Relaxed surfaces of HfGeSe (P4/nmm)

Miller indices refer to the conventional cell with roughly a = 3.7 Å, c = 8.3 Å. A slab's termination, or an adsorbate's site, needn't be the most stable one. Unless it was free, the lattice is the bulk crystal's, which may come from another functional.

A (001) slab (4 Ge, 4 Hf and 4 Se atoms), relaxed in r2SCAN:
12
Lattice="3.7013 0 0 0 3.7013 0 0 0 29.4947" pbc="T T F"
Se 2.776 2.776 7.402
Hf 0.925 0.925 8.507
Ge 2.776 0.925 10.63
Ge 0.925 2.776 10.63
Hf 2.776 2.776 12.783
Se 0.925 0.925 13.756
Se 2.776 2.776 15.739
Hf 0.925 0.925 16.712
Ge 2.776 0.925 18.864
Ge 0.925 2.776 18.864
Hf 2.776 2.776 20.988
Se 0.925 0.925 22.093

A (111) slab (10 Ge, 10 Hf and 10 Se atoms), relaxed in r2SCAN:
30
Lattice="5.2344 0 0 2.6172 8.6558 0 0 0 26.1765" pbc="T T F"
Se 2.617 2.526 7.654
Hf 5.234 1.658 7.899
Ge 3.933 7.857 7.995
Ge 6.536 7.857 7.995
Se 5.234 4.483 8.317
Hf 2.617 5.352 8.759
Hf 2.617 0.886 10.03
Se 5.234 1.808 10.437
Ge 3.929 7.092 10.522
Ge 6.539 7.092 10.522
Se 2.617 3.704 10.885
Hf 5.234 4.619 11.159
Hf 5.234 0.054 12.528
Se 2.617 0.999 12.775
Ge 3.927 6.282 13.088
Ge 6.541 6.282 13.088
Se 5.234 2.909 13.401
Hf 2.617 3.854 13.648
Hf 5.234 7.945 15.018
Se 5.234 0.204 15.291
Se 2.617 2.1 15.74
Ge 3.93 5.471 15.654
Ge 6.539 5.471 15.655
Hf 5.234 3.022 16.146
Hf 2.617 7.212 17.417
Se 5.234 8.081 17.859
Ge 3.933 4.707 18.181
Ge 6.536 4.707 18.181
Hf 2.617 2.25 18.277
Se 5.234 1.381 18.522

A (101) slab (10 Ge, 10 Hf and 10 Se atoms), relaxed in r2SCAN:
30
Lattice="3.7013 0 0 0 9.0428 0 0 0 31.0179" pbc="T T F"
Se 2.776 1.764 7.479
Ge 2.776 6.984 7.703
Hf 0.925 0.186 8.744
Hf 2.776 4.345 8.859
Ge 0.925 6.447 9.399
Se 0.925 2.768 10.079
Se 2.776 0.197 10.837
Ge 2.776 5.643 11.281
Hf 2.776 2.91 12.133
Hf 0.925 7.608 12.132
Ge 0.925 4.905 12.942
Se 0.925 1.256 13.398
Se 2.776 7.732 14.241
Ge 2.776 4.114 14.685
Hf 2.776 1.386 15.497
Hf 0.925 6.095 15.521
Ge 0.925 3.368 16.333
Se 0.925 8.792 16.777
Se 2.776 6.225 17.62
Ge 2.776 2.576 18.076
Hf 0.925 4.571 18.885
Hf 2.776 8.915 18.886
Ge 0.925 1.838 19.737
Se 0.925 7.284 20.181
Se 2.776 4.713 20.939
Ge 2.776 1.034 21.618
Hf 0.925 3.136 22.159
Hf 2.776 7.295 22.274
Ge 0.925 0.497 23.315
Se 0.925 5.717 23.539
